Relaxed structures from a DFT study of AlMe2(OiPr) adsorbed on Mo(110), with half a layer of O in threefold hollows (2×1)

They can include metastable forms and reference structures, such as a clean host or a free molecule. Learned potentials proposed many of the starting structures, and made any amorphous part.

A slab (AlC5H13Mo64O9), relaxed in r2SCAN+rVV10 with the first 32 atoms held:
92
Lattice="10.8912 0 0 -3.6304 10.2683 0 0 0 32" pbc="T T F"
Mo 0.908 1.284 5
Mo 3.63 1.284 5
Mo 6.353 1.284 5
Mo 9.076 1.284 5
Mo 0 3.851 5
Mo 2.723 3.851 5
Mo 5.446 3.851 5
Mo 8.168 3.851 5
Mo -0.908 6.418 5
Mo 1.815 6.418 5
Mo 4.538 6.418 5
Mo 7.261 6.418 5
Mo -1.815 8.985 5
Mo 0.908 8.985 5
Mo 3.63 8.985 5
Mo 6.353 8.985 5
Mo 0 0 7.223
Mo 2.723 0 7.223
Mo 5.446 0 7.223
Mo 8.168 0 7.223
Mo -0.908 2.567 7.223
Mo 1.815 2.567 7.223
Mo 4.538 2.567 7.223
Mo 7.261 2.567 7.223
Mo -1.815 5.134 7.223
Mo 0.908 5.134 7.223
Mo 3.63 5.134 7.223
Mo 6.353 5.134 7.223
Mo -2.723 7.701 7.223
Mo 0 7.701 7.223
Mo 2.723 7.701 7.223
Mo 5.446 7.701 7.223
Mo 3.609 1.304 9.422
Mo 9.053 1.301 9.413
Mo 2.706 3.868 9.434
Mo 8.161 3.864 9.423
Mo 1.795 6.433 9.421
Mo 7.235 6.443 9.447
Mo 0.894 8.998 9.43
Mo 0.901 1.296 9.47
Mo 6.346 1.291 9.477
Mo -0.003 3.859 9.484
Mo 5.445 3.857 9.474
Mo -0.925 6.442 9.494
Mo 4.525 6.416 9.483
Mo -1.815 8.993 9.503
Mo 3.636 8.985 9.483
Mo 6.351 8.982 9.458
Mo 5.332 0.089 11.622
Mo 10.78 0.138 11.578
Mo 4.424 2.626 11.616
Mo 9.886 2.629 11.637
Mo 8.954 5.239 11.623
Mo 3.507 5.252 11.624
Mo 2.631 7.769 11.629
Mo 1.841 2.549 11.692
Mo 7.288 2.537 11.685
Mo 0.933 5.107 11.698
Mo 6.354 5.077 11.652
Mo 0.019 7.678 11.695
Mo -0.892 10.221 11.687
Mo 4.54 10.244 11.677
Mo 5.502 7.744 11.761
Mo 8.062 7.689 11.77
O 1.34 0.929 12.798
O 6.758 0.922 12.805
O 0.381 3.481 12.813
O 5.831 3.453 12.781
O -0.485 6.044 12.817
O 3.997 8.627 12.826
O 5.009 5.992 12.938
O -1.365 8.627 12.86
O 6.73 7.809 13.695
H -3.116 9.563 14.012
H 5.391 10.185 14.304
H 8.15 5.012 14.455
Al 5.86 6.334 14.544
C 7.13 8.915 14.604
H 6.838 4.002 15.051
C 7.231 5.021 15.053
C 5.956 9.719 15.114
H -2.119 7.706 15.313
H 3.712 7.451 15.443
H 9.98 0.256 15.739
C -2.92 8.325 15.718
H 5.267 9.12 15.707
C 4.441 6.731 15.824
H 3.898 5.796 16.005
H 7.546 5.246 16.079
H -2.471 9.139 16.291
H 7.365 7.731 16.407
H 4.779 7.081 16.803

A slab (AlC5H13Mo64O9), relaxed in r2SCAN+rVV10 with the first 32 atoms held:
92
Lattice="10.8912 0 0 -3.6304 10.2683 0 0 0 32" pbc="T T F"
Mo 0.908 1.284 5
Mo 3.63 1.284 5
Mo 6.353 1.284 5
Mo 9.076 1.284 5
Mo 0 3.851 5
Mo 2.723 3.851 5
Mo 5.446 3.851 5
Mo 8.168 3.851 5
Mo -0.908 6.418 5
Mo 1.815 6.418 5
Mo 4.538 6.418 5
Mo 7.261 6.418 5
Mo -1.815 8.985 5
Mo 0.908 8.985 5
Mo 3.63 8.985 5
Mo 6.353 8.985 5
Mo 0 0 7.223
Mo 2.723 0 7.223
Mo 5.446 0 7.223
Mo 8.168 0 7.223
Mo -0.908 2.567 7.223
Mo 1.815 2.567 7.223
Mo 4.538 2.567 7.223
Mo 7.261 2.567 7.223
Mo -1.815 5.134 7.223
Mo 0.908 5.134 7.223
Mo 3.63 5.134 7.223
Mo 6.353 5.134 7.223
Mo -2.723 7.701 7.223
Mo 0 7.701 7.223
Mo 2.723 7.701 7.223
Mo 5.446 7.701 7.223
Mo 3.611 1.289 9.43
Mo 9.052 1.3 9.42
Mo 8.144 3.866 9.424
Mo 7.244 6.436 9.421
Mo 0.89 8.996 9.428
Mo 6.34 9.012 9.411
Mo 0.906 1.292 9.475
Mo 6.34 1.289 9.484
Mo -0.006 3.858 9.479
Mo 2.713 3.876 9.454
Mo 5.422 3.879 9.493
Mo -0.914 6.423 9.478
Mo 1.822 6.418 9.451
Mo 4.536 6.427 9.501
Mo -1.82 8.991 9.483
Mo 3.622 8.994 9.475
Mo 5.338 0.063 11.642
Mo 10.774 0.08 11.616
Mo 4.424 2.625 11.604
Mo 9.852 2.634 11.617
Mo 8.936 5.225 11.624
Mo 2.616 7.763 11.616
Mo 8.071 7.787 11.622
Mo 1.801 2.513 11.679
Mo 7.266 2.542 11.686
Mo 0.907 5.087 11.685
Mo 6.367 5.118 11.684
Mo 0.023 7.662 11.692
Mo 5.475 7.709 11.652
Mo -0.886 10.229 11.698
Mo 4.547 10.248 11.681
Mo 3.462 5.103 11.87
O 1.293 0.889 12.809
O 6.739 0.917 12.809
O 0.35 3.46 12.796
O 5.852 3.475 12.798
O -0.507 6.029 12.803
O -1.412 8.607 12.813
O 4.049 8.626 12.782
O 5.086 6.172 12.936
H 2.281 2.981 14.025
O 3.443 4.673 13.952
C 2.74 3.679 14.737
Al 4.64 5.886 14.708
H 0.985 4.93 14.897
H 4.523 2.478 14.972
H 2.658 7.517 15.057
H 6.58 4.235 15.216
H 7.082 5.912 15.398
C 1.64 4.341 15.539
C 3.622 7.331 15.542
H 4.169 8.278 15.525
C 3.719 2.892 15.584
C 6.256 5.212 15.582
H 1.034 3.577 16.031
H 3.191 2.07 16.071
H 2.062 4.996 16.305
H 4.168 3.515 16.361
H 3.414 7.108 16.594
H 6.156 5.143 16.67

A slab (AlC5H13Mo64O9), relaxed in r2SCAN+rVV10 with the first 32 atoms held:
92
Lattice="10.8912 0 0 -3.6304 10.2683 0 0 0 32" pbc="T T F"
Mo 0.908 1.284 5
Mo 3.63 1.284 5
Mo 6.353 1.284 5
Mo 9.076 1.284 5
Mo 0 3.851 5
Mo 2.723 3.851 5
Mo 5.446 3.851 5
Mo 8.168 3.851 5
Mo -0.908 6.418 5
Mo 1.815 6.418 5
Mo 4.538 6.418 5
Mo 7.261 6.418 5
Mo -1.815 8.985 5
Mo 0.908 8.985 5
Mo 3.63 8.985 5
Mo 6.353 8.985 5
Mo 0 0 7.223
Mo 2.723 0 7.223
Mo 5.446 0 7.223
Mo 8.168 0 7.223
Mo -0.908 2.567 7.223
Mo 1.815 2.567 7.223
Mo 4.538 2.567 7.223
Mo 7.261 2.567 7.223
Mo -1.815 5.134 7.223
Mo 0.908 5.134 7.223
Mo 3.63 5.134 7.223
Mo 6.353 5.134 7.223
Mo -2.723 7.701 7.223
Mo 0 7.701 7.223
Mo 2.723 7.701 7.223
Mo 5.446 7.701 7.223
Mo 3.617 1.298 9.442
Mo 9.044 1.308 9.43
Mo 8.147 3.867 9.421
Mo 1.817 6.417 9.439
Mo 7.253 6.448 9.405
Mo 0.891 8.988 9.422
Mo 6.33 9.015 9.411
Mo 0.902 1.291 9.476
Mo 6.326 1.312 9.5
Mo -0.003 3.856 9.479
Mo 2.733 3.86 9.464
Mo 5.428 3.873 9.509
Mo -0.911 6.422 9.476
Mo 4.537 6.429 9.478
Mo -1.816 8.992 9.473
Mo 3.618 8.995 9.479
Mo 5.333 0.041 11.616
Mo 10.754 0.068 11.613
Mo 9.823 2.657 11.627
Mo 6.393 5.154 11.642
Mo 8.964 5.22 11.621
Mo 2.624 7.76 11.618
Mo 8.063 7.788 11.604
Mo 1.793 2.505 11.675
Mo 7.252 2.558 11.706
Mo 0.906 5.08 11.673
Mo 0.027 7.653 11.693
Mo 5.462 7.702 11.656
Mo -0.924 10.197 11.667
Mo 4.532 10.256 11.691
Mo 4.347 2.488 11.781
Mo 3.509 5.154 11.767
O 1.269 0.874 12.794
O 6.737 0.916 12.819
O 0.393 3.445 12.806
O -0.498 6.028 12.811
O 5.1 6.139 12.825
O -1.42 8.58 12.809
O 4.025 8.617 12.801
O 5.912 3.621 12.931
H 2.577 5.509 13.614
O 4.18 2.134 13.904
H 3.297 0.292 14.085
Al 4.835 3.754 14.407
C 3.21 4.947 14.353
C 3.692 1.07 14.754
H 5.652 0.164 14.897
H 2.447 4.372 14.891
H 1.764 2.008 15.022
H 3.557 5.776 14.981
C 4.838 0.477 15.551
C 2.562 1.575 15.625
H 6.687 3.264 16.101
C 5.839 3.953 16.058
H 6.246 4.966 16.136
H 0.849 9.877 16.107
H 2.143 0.747 16.199
H 5.229 1.203 16.267
H 2.929 2.323 16.335
H 5.237 3.787 16.956

A slab (AlC5H13Mo64O9), relaxed in r2SCAN+rVV10 with the first 32 atoms held:
92
Lattice="10.8912 0 0 -3.6304 10.2683 0 0 0 32" pbc="T T F"
Mo 0.908 1.284 5
Mo 3.63 1.284 5
Mo 6.353 1.284 5
Mo 9.076 1.284 5
Mo 0 3.851 5
Mo 2.723 3.851 5
Mo 5.446 3.851 5
Mo 8.168 3.851 5
Mo -0.908 6.418 5
Mo 1.815 6.418 5
Mo 4.538 6.418 5
Mo 7.261 6.418 5
Mo -1.815 8.985 5
Mo 0.908 8.985 5
Mo 3.63 8.985 5
Mo 6.353 8.985 5
Mo 0 0 7.223
Mo 2.723 0 7.223
Mo 5.446 0 7.223
Mo 8.168 0 7.223
Mo -0.908 2.567 7.223
Mo 1.815 2.567 7.223
Mo 4.538 2.567 7.223
Mo 7.261 2.567 7.223
Mo -1.815 5.134 7.223
Mo 0.908 5.134 7.223
Mo 3.63 5.134 7.223
Mo 6.353 5.134 7.223
Mo -2.723 7.701 7.223
Mo 0 7.701 7.223
Mo 2.723 7.701 7.223
Mo 5.446 7.701 7.223
Mo 3.611 1.289 9.43
Mo 9.052 1.3 9.42
Mo 8.144 3.866 9.424
Mo 7.245 6.436 9.421
Mo 0.89 8.996 9.428
Mo 6.341 9.012 9.412
Mo 0.906 1.292 9.476
Mo 6.34 1.289 9.484
Mo -0.006 3.858 9.48
Mo 2.713 3.876 9.454
Mo 5.422 3.879 9.493
Mo -0.913 6.423 9.478
Mo 1.822 6.418 9.451
Mo 4.536 6.427 9.501
Mo -1.819 8.991 9.483
Mo 3.622 8.995 9.475
Mo 5.338 0.064 11.642
Mo 10.774 0.08 11.616
Mo 4.423 2.626 11.604
Mo 9.852 2.634 11.617
Mo 8.936 5.225 11.624
Mo 2.616 7.763 11.616
Mo 8.071 7.787 11.622
Mo 1.802 2.513 11.68
Mo 7.266 2.542 11.686
Mo 0.908 5.087 11.686
Mo 6.368 5.118 11.683
Mo 0.024 7.662 11.692
Mo 5.475 7.709 11.652
Mo -0.886 10.229 11.698
Mo 4.548 10.248 11.681
Mo 3.462 5.103 11.873
O 1.293 0.89 12.809
O 6.739 0.917 12.809
O 0.35 3.461 12.797
O 5.852 3.476 12.798
O -0.506 6.029 12.803
O -1.412 8.607 12.813
O 4.049 8.626 12.783
O 5.088 6.173 12.936
H 2.275 2.992 14.04
O 3.444 4.68 13.956
C 2.735 3.693 14.747
Al 4.649 5.886 14.71
H 0.984 4.951 14.899
H 4.513 2.484 14.991
H 2.677 7.528 15.074
H 6.584 4.227 15.211
H 7.096 5.902 15.384
C 1.639 4.365 15.545
H 4.196 8.28 15.531
C 3.713 2.909 15.6
C 6.268 5.207 15.575
C 3.644 7.336 15.552
H 1.032 3.607 16.045
H 3.182 2.096 16.097
H 2.063 5.025 16.305
H 4.166 3.538 16.37
H 3.442 7.113 16.605
H 6.173 5.143 16.664

A slab (AlC5H13Mo64O9), relaxed in r2SCAN+rVV10 with the first 32 atoms held:
92
Lattice="10.8912 0 0 -3.6304 10.2683 0 0 0 32" pbc="T T F"
Mo 0.908 1.284 5
Mo 3.63 1.284 5
Mo 6.353 1.284 5
Mo 9.076 1.284 5
Mo 0 3.851 5
Mo 2.723 3.851 5
Mo 5.446 3.851 5
Mo 8.168 3.851 5
Mo -0.908 6.418 5
Mo 1.815 6.418 5
Mo 4.538 6.418 5
Mo 7.261 6.418 5
Mo -1.815 8.985 5
Mo 0.908 8.985 5
Mo 3.63 8.985 5
Mo 6.353 8.985 5
Mo 0 0 7.223
Mo 2.723 0 7.223
Mo 5.446 0 7.223
Mo 8.168 0 7.223
Mo -0.908 2.567 7.223
Mo 1.815 2.567 7.223
Mo 4.538 2.567 7.223
Mo 7.261 2.567 7.223
Mo -1.815 5.134 7.223
Mo 0.908 5.134 7.223
Mo 3.63 5.134 7.223
Mo 6.353 5.134 7.223
Mo -2.723 7.701 7.223
Mo 0 7.701 7.223
Mo 2.723 7.701 7.223
Mo 5.446 7.701 7.223
Mo 3.62 1.299 9.434
Mo 9.055 1.301 9.432
Mo 8.151 3.859 9.409
Mo 7.248 6.427 9.401
Mo 0.893 9.001 9.432
Mo 6.334 9.011 9.406
Mo 0.901 1.298 9.478
Mo 6.348 1.296 9.479
Mo -0.002 3.857 9.483
Mo 2.714 3.876 9.458
Mo 5.431 3.867 9.495
Mo -0.916 6.414 9.453
Mo 1.814 6.427 9.459
Mo 4.519 6.424 9.505
Mo -1.816 8.994 9.464
Mo 3.612 9.001 9.509
Mo 10.759 0.081 11.634
Mo 4.42 2.634 11.633
Mo 9.862 2.639 11.633
Mo 8.952 5.226 11.6
Mo 5.499 7.699 11.609
Mo 8.065 7.807 11.583
Mo 5.31 0.055 11.676
Mo 1.823 2.546 11.694
Mo 7.272 2.505 11.691
Mo 0.897 5.105 11.68
Mo 6.412 5.082 11.663
Mo -0.011 7.684 11.684
Mo 2.594 7.795 11.668
Mo 4.541 10.21 11.707
Mo -0.943 10.266 11.655
Mo 3.478 5.199 11.803
O 1.282 0.921 12.809
O 6.817 0.911 12.848
O 0.375 3.472 12.812
O 5.858 3.469 12.805
O -0.521 6.018 12.81
O -1.457 8.637 12.792
O 5.225 6.115 12.939
O 4.17 8.421 13.031
C 1.409 8.649 13.489
H 1.267 9.738 13.712
H 0.471 8.213 13.865
O 2.982 5.833 14.052
Al 4.328 7.012 14.202
H 2.164 8.34 14.213
H 2.307 3.156 14.444
H 0.471 4.905 14.769
H 3.979 3.538 14.924
C 2.926 3.668 15.185
C 2.561 5.134 15.267
C 1.09 5.367 15.536
H 0.863 6.433 15.573
H 5.855 8.194 15.826
C 5.038 7.475 15.937
H 2.746 3.187 16.149
H 3.14 5.586 16.083
H 0.826 4.929 16.501
H 5.435 6.61 16.474
H 4.29 7.943 16.584

A slab (AlC5H13Mo64O9), relaxed in r2SCAN+rVV10 with the first 32 atoms held:
92
Lattice="10.8912 0 0 -3.6304 10.2683 0 0 0 32" pbc="T T F"
Mo 0.908 1.284 5
Mo 3.63 1.284 5
Mo 6.353 1.284 5
Mo 9.076 1.284 5
Mo 0 3.851 5
Mo 2.723 3.851 5
Mo 5.446 3.851 5
Mo 8.168 3.851 5
Mo -0.908 6.418 5
Mo 1.815 6.418 5
Mo 4.538 6.418 5
Mo 7.261 6.418 5
Mo -1.815 8.985 5
Mo 0.908 8.985 5
Mo 3.63 8.985 5
Mo 6.353 8.985 5
Mo 0 0 7.223
Mo 2.723 0 7.223
Mo 5.446 0 7.223
Mo 8.168 0 7.223
Mo -0.908 2.567 7.223
Mo 1.815 2.567 7.223
Mo 4.538 2.567 7.223
Mo 7.261 2.567 7.223
Mo -1.815 5.134 7.223
Mo 0.908 5.134 7.223
Mo 3.63 5.134 7.223
Mo 6.353 5.134 7.223
Mo -2.723 7.701 7.223
Mo 0 7.701 7.223
Mo 2.723 7.701 7.223
Mo 5.446 7.701 7.223
Mo 9.058 1.306 9.41
Mo 8.136 3.87 9.425
Mo 7.241 6.433 9.413
Mo 0.907 8.994 9.433
Mo 6.341 9.008 9.402
Mo 0.897 1.278 9.462
Mo 3.618 1.3 9.451
Mo 6.341 1.297 9.489
Mo 2.711 3.849 9.452
Mo 0.002 3.854 9.471
Mo 5.426 3.868 9.514
Mo -0.919 6.427 9.466
Mo 1.815 6.444 9.45
Mo 4.522 6.432 9.502
Mo -1.817 8.991 9.473
Mo 3.627 8.992 9.494
Mo 5.358 0.053 11.636
Mo 10.808 0.127 11.595
Mo 9.866 2.643 11.61
Mo 8.92 5.219 11.606
Mo 5.506 7.707 11.61
Mo 8.05 7.799 11.624
Mo 1.825 2.55 11.719
Mo 7.267 2.539 11.684
Mo 4.434 2.607 11.722
Mo 0.872 5.085 11.653
Mo 3.459 5.127 11.68
Mo 6.36 5.129 11.709
Mo -0.008 7.658 11.668
Mo 2.531 7.718 11.742
Mo -0.886 10.233 11.694
Mo 4.567 10.258 11.672
O 1.316 0.867 12.833
O 6.784 0.904 12.822
O 0.346 3.476 12.809
O 5.949 3.513 12.845
O -0.535 6.016 12.791
O -1.407 8.597 12.816
O 4.968 6.135 12.973
O 4.308 8.661 12.987
C 3.277 3.284 13.559
H 2.307 2.93 13.937
H 3.344 4.336 13.895
O 2.547 7.035 13.912
H 4.038 2.741 14.135
Al 4.29 7.308 14.189
H 0.568 7.457 14.261
C 1.471 7.297 14.857
H 1.97 9.397 14.968
H 1.019 5.207 15.093
C 1.758 8.562 15.643
C 1.27 6.068 15.715
H 6.244 7.176 15.781
C 5.182 7.415 15.897
H 0.887 8.828 16.244
H 2.175 5.845 16.288
H 2.606 8.429 16.319
H 5.121 8.417 16.329
H 0.451 6.23 16.418
H 4.776 6.716 16.634

A slab (AlC5H13Mo64O9), relaxed in rev-vdW-DF2 with the first 32 atoms held:
92
Lattice="10.9054 0 0 -3.6351 10.2817 0 0 0 32.0416" pbc="T T F"
Mo 0.909 1.286 5.007
Mo 3.635 1.286 5.007
Mo 6.361 1.286 5.007
Mo 9.088 1.286 5.007
Mo 0 3.856 5.007
Mo 2.727 3.856 5.007
Mo 5.453 3.856 5.007
Mo 8.179 3.856 5.007
Mo -0.909 6.426 5.007
Mo 1.817 6.426 5.007
Mo 4.544 6.426 5.007
Mo 7.27 6.426 5.007
Mo -1.817 8.997 5.007
Mo 0.909 8.997 5.007
Mo 3.635 8.997 5.007
Mo 6.361 8.997 5.007
Mo 0 0 7.232
Mo 2.727 0 7.232
Mo 5.453 0 7.232
Mo 8.179 0 7.232
Mo -0.909 2.57 7.232
Mo 1.817 2.57 7.232
Mo 4.544 2.57 7.232
Mo 7.27 2.57 7.232
Mo -1.817 5.141 7.232
Mo 0.909 5.141 7.232
Mo 3.635 5.141 7.232
Mo 6.361 5.141 7.232
Mo -2.727 7.711 7.232
Mo 0 7.711 7.232
Mo 2.727 7.711 7.232
Mo 5.453 7.711 7.232
Mo 3.612 1.306 9.433
Mo 9.064 1.304 9.424
Mo 2.708 3.874 9.443
Mo 8.169 3.87 9.434
Mo 1.796 6.441 9.432
Mo 0.893 9.01 9.44
Mo 0.902 1.298 9.481
Mo 6.353 1.293 9.489
Mo -0.006 3.865 9.496
Mo 5.451 3.862 9.484
Mo 4.531 6.427 9.497
Mo -0.928 6.451 9.507
Mo 7.243 6.454 9.459
Mo -1.819 9.005 9.514
Mo 3.64 8.996 9.495
Mo 6.358 8.994 9.47
Mo 5.338 0.095 11.636
Mo 10.794 0.14 11.594
Mo 4.426 2.639 11.63
Mo 8.964 5.249 11.641
Mo 3.508 5.259 11.639
Mo 2.629 7.785 11.642
Mo 7.288 2.547 11.694
Mo 1.833 2.558 11.7
Mo 9.894 2.644 11.651
Mo 0.927 5.12 11.708
Mo 6.354 5.092 11.661
Mo 0.012 7.693 11.705
Mo -0.9 10.243 11.696
Mo 4.54 10.263 11.688
Mo 8.068 7.709 11.784
Mo 5.499 7.756 11.78
O 1.345 0.935 12.823
O 6.771 0.926 12.828
O 0.389 3.488 12.837
O 5.844 3.463 12.806
O -0.482 6.056 12.843
O -1.361 8.642 12.88
O 3.999 8.642 12.851
O 5.008 6.002 12.956
O 6.742 7.815 13.725
H -3.145 9.602 14.023
H 5.341 10.142 14.384
H 8.143 4.979 14.495
Al 5.86 6.328 14.589
C 7.143 8.932 14.637
H 6.814 3.988 15.13
C 7.229 5.008 15.114
C 5.966 9.718 15.183
H -2.06 7.757 15.299
H 3.708 7.487 15.462
C -2.873 8.357 15.727
H 10.004 0.28 15.765
C 4.415 6.737 15.85
H 5.324 9.118 15.838
H 3.843 5.804 16.007
H 7.56 5.248 16.14
H -2.426 9.188 16.294
H 7.458 7.743 16.439
H 4.753 7.065 16.845

A slab (AlC5H13Mo64O9), relaxed in vdW-DF2 with the first 32 atoms held:
92
Lattice="11.1831 0 0 -3.7277 10.5435 0 0 0 32.8576" pbc="T T F"
Mo 0.932 1.318 5.134
Mo 3.727 1.318 5.134
Mo 6.523 1.318 5.134
Mo 9.319 1.318 5.134
Mo 0 3.954 5.134
Mo 2.796 3.954 5.134
Mo 5.592 3.954 5.134
Mo 8.387 3.954 5.134
Mo -0.932 6.59 5.134
Mo 1.864 6.59 5.134
Mo 4.66 6.59 5.134
Mo 7.456 6.59 5.134
Mo -1.864 9.226 5.134
Mo 0.932 9.226 5.134
Mo 3.727 9.226 5.134
Mo 6.523 9.226 5.134
Mo 0 0 7.417
Mo 2.796 0 7.417
Mo 5.592 0 7.417
Mo 8.387 0 7.417
Mo -0.932 2.636 7.417
Mo 1.864 2.636 7.417
Mo 4.66 2.636 7.417
Mo 7.456 2.636 7.417
Mo -1.864 5.272 7.417
Mo 0.932 5.272 7.417
Mo 3.727 5.272 7.417
Mo 6.523 5.272 7.417
Mo -2.796 7.907 7.417
Mo 0 7.907 7.417
Mo 2.796 7.907 7.417
Mo 5.592 7.907 7.417
Mo 0.927 1.332 9.723
Mo 3.704 1.34 9.672
Mo 6.518 1.327 9.731
Mo 9.293 1.338 9.662
Mo -0.001 3.961 9.74
Mo 2.779 3.973 9.688
Mo 5.594 3.961 9.729
Mo 8.38 3.968 9.675
Mo -0.949 6.616 9.749
Mo 1.84 6.605 9.672
Mo 4.649 6.591 9.742
Mo 7.424 6.618 9.697
Mo 0.919 9.24 9.684
Mo 3.737 9.223 9.739
Mo 6.52 9.223 9.714
Mo -1.861 9.232 9.759
Mo 5.455 0.105 11.932
Mo 11.049 0.152 11.89
Mo 4.529 2.694 11.933
Mo 3.58 5.399 11.939
Mo 9.176 5.388 11.933
Mo 2.686 7.971 11.945
Mo 1.905 2.607 12.009
Mo 7.496 2.603 11.999
Mo 10.137 2.698 11.953
Mo 0.97 5.234 12.012
Mo 6.533 5.211 11.962
Mo 0.042 7.876 12.011
Mo -0.904 10.488 12.002
Mo 4.672 10.514 11.986
Mo 8.27 7.896 12.071
Mo 5.672 7.95 12.093
O 1.375 0.939 13.121
O 6.946 0.94 13.123
O 5.991 3.542 13.102
O 0.392 3.562 13.134
O -0.494 6.197 13.137
O 4.095 8.86 13.142
O -1.408 8.848 13.173
O 5.138 6.139 13.267
O 6.82 7.965 14.181
H -3.376 9.786 14.42
Al 5.831 6.506 14.986
H 5.353 10.143 15.01
H 8.058 5.095 15.082
C 7.278 9.099 15.077
H 6.681 4.15 15.648
C 7.12 5.153 15.646
H -2.104 7.992 15.595
H 3.693 7.808 15.713
C 6.114 9.849 15.734
C 4.278 6.974 16.111
C -2.9 8.546 16.092
H 10.242 0.214 16.192
H 3.611 6.102 16.155
H 5.632 9.259 16.513
H -2.449 9.383 16.633
H 7.393 5.39 16.681
H 7.797 7.897 16.825
H 4.542 7.213 17.146

A slab (AlC5H13Mo64O9), relaxed in rev-vdW-DF2 with the first 32 atoms held:
92
Lattice="10.9054 0 0 -3.6351 10.2817 0 0 0 32.0416" pbc="T T F"
Mo 0.909 1.286 5.007
Mo 3.635 1.286 5.007
Mo 6.361 1.286 5.007
Mo 9.088 1.286 5.007
Mo 0 3.856 5.007
Mo 2.727 3.856 5.007
Mo 5.453 3.856 5.007
Mo 8.179 3.856 5.007
Mo -0.909 6.426 5.007
Mo 1.817 6.426 5.007
Mo 4.544 6.426 5.007
Mo 7.27 6.426 5.007
Mo -1.817 8.997 5.007
Mo 0.909 8.997 5.007
Mo 3.635 8.997 5.007
Mo 6.361 8.997 5.007
Mo 0 0 7.232
Mo 2.727 0 7.232
Mo 5.453 0 7.232
Mo 8.179 0 7.232
Mo -0.909 2.57 7.232
Mo 1.817 2.57 7.232
Mo 4.544 2.57 7.232
Mo 7.27 2.57 7.232
Mo -1.817 5.141 7.232
Mo 0.909 5.141 7.232
Mo 3.635 5.141 7.232
Mo 6.361 5.141 7.232
Mo -2.727 7.711 7.232
Mo 0 7.711 7.232
Mo 2.727 7.711 7.232
Mo 5.453 7.711 7.232
Mo 9.068 1.308 9.421
Mo 8.145 3.876 9.436
Mo 7.247 6.443 9.424
Mo 0.908 9.007 9.444
Mo 6.348 9.022 9.411
Mo 0.898 1.281 9.473
Mo 3.622 1.303 9.462
Mo 6.348 1.299 9.501
Mo 0.001 3.859 9.483
Mo 2.712 3.852 9.46
Mo 5.433 3.872 9.525
Mo -0.921 6.434 9.479
Mo 4.526 6.439 9.512
Mo 1.815 6.453 9.461
Mo -1.819 9.004 9.485
Mo 3.629 9.001 9.508
Mo 10.819 0.134 11.61
Mo 9.875 2.655 11.626
Mo 8.93 5.235 11.622
Mo 5.504 7.724 11.619
Mo 8.057 7.818 11.637
Mo 5.365 0.06 11.653
Mo 1.822 2.559 11.734
Mo 4.44 2.61 11.735
Mo 7.27 2.552 11.694
Mo 0.867 5.098 11.669
Mo 3.463 5.145 11.681
Mo 6.359 5.143 11.723
Mo -0.014 7.673 11.678
Mo -0.895 10.252 11.705
Mo 4.567 10.278 11.683
Mo 2.532 7.733 11.766
O 6.799 0.913 12.846
O 0.345 3.484 12.835
O -0.533 6.028 12.817
O -1.404 8.611 12.84
O 1.318 0.873 12.857
O 5.955 3.521 12.868
O 4.972 6.145 12.993
O 4.329 8.687 13.011
C 3.273 3.275 13.577
H 3.351 4.333 13.914
H 2.299 2.921 13.967
O 2.538 7.088 13.955
H 4.042 2.717 14.146
Al 4.299 7.328 14.228
H 0.542 7.458 14.31
C 1.459 7.345 14.909
H 1.882 9.475 14.954
H 1.071 5.237 15.208
C 1.709 8.645 15.658
C 1.299 6.132 15.806
H 6.286 7.262 15.804
C 5.205 7.421 15.941
H 2.575 8.566 16.333
H 0.828 8.897 16.267
H 2.215 5.95 16.392
H 5.075 8.402 16.423
H 0.469 6.291 16.511
H 4.849 6.654 16.646

A slab (AlC5H13Mo64O9), relaxed in vdW-DF2 with the first 32 atoms held:
92
Lattice="11.1831 0 0 -3.7277 10.5435 0 0 0 32.8576" pbc="T T F"
Mo 0.932 1.318 5.134
Mo 3.727 1.318 5.134
Mo 6.523 1.318 5.134
Mo 9.319 1.318 5.134
Mo 0 3.954 5.134
Mo 2.796 3.954 5.134
Mo 5.592 3.954 5.134
Mo 8.387 3.954 5.134
Mo -0.932 6.59 5.134
Mo 1.864 6.59 5.134
Mo 4.66 6.59 5.134
Mo 7.456 6.59 5.134
Mo -1.864 9.226 5.134
Mo 0.932 9.226 5.134
Mo 3.727 9.226 5.134
Mo 6.523 9.226 5.134
Mo 0 0 7.417
Mo 2.796 0 7.417
Mo 5.592 0 7.417
Mo 8.387 0 7.417
Mo -0.932 2.636 7.417
Mo 1.864 2.636 7.417
Mo 4.66 2.636 7.417
Mo 7.456 2.636 7.417
Mo -1.864 5.272 7.417
Mo 0.932 5.272 7.417
Mo 3.727 5.272 7.417
Mo 6.523 5.272 7.417
Mo -2.796 7.907 7.417
Mo 0 7.907 7.417
Mo 2.796 7.907 7.417
Mo 5.592 7.907 7.417
Mo 0.923 1.316 9.72
Mo 3.724 1.342 9.711
Mo 9.295 1.343 9.676
Mo 2.789 3.937 9.707
Mo 0.007 3.95 9.731
Mo 8.355 3.975 9.685
Mo -0.939 6.592 9.715
Mo 1.853 6.615 9.681
Mo 4.641 6.601 9.748
Mo 7.43 6.609 9.661
Mo -1.854 9.232 9.714
Mo 0.932 9.242 9.663
Mo 6.505 9.251 9.653
Mo 6.516 1.34 9.755
Mo 5.596 3.973 9.758
Mo 3.728 9.229 9.777
Mo 5.517 0.049 11.945
Mo 11.102 0.142 11.893
Mo 10.122 2.716 11.936
Mo 3.573 5.339 11.913
Mo 9.152 5.353 11.917
Mo 5.713 7.948 11.947
Mo 8.259 8.009 11.917
Mo 7.465 2.615 12.018
Mo 0.936 5.191 11.974
Mo 6.536 5.269 12.037
Mo 0.011 7.843 11.962
Mo 2.532 7.932 12.026
Mo -0.892 10.485 11.987
Mo 4.71 10.523 12.031
Mo 1.94 2.612 12.068
Mo 4.523 2.662 12.09
O 1.354 0.859 13.141
O 0.384 3.546 13.138
O -0.533 6.154 13.101
O -1.421 8.801 13.125
O 6.967 0.93 13.167
O 6.088 3.628 13.19
O 5.023 6.332 13.295
O 4.83 8.996 13.509
C 3.428 2.95 14.139
O 2.682 7.547 14.274
H 2.412 2.731 14.479
H 3.71 3.933 14.523
H 4.077 2.192 14.595
Al 4.467 7.571 14.583
H 0.656 7.705 14.677
C 1.57 7.616 15.264
H 1.381 5.456 15.397
H 1.815 9.764 15.497
C 1.511 6.312 16.063
C 1.722 8.875 16.126
H 6.366 7.373 16.265
C 5.275 7.4 16.351
H 2.418 6.167 16.656
H 0.658 6.338 16.746
H 2.599 8.814 16.776
H 0.839 8.994 16.758
H 4.97 6.478 16.855
H 5.024 8.236 17.01
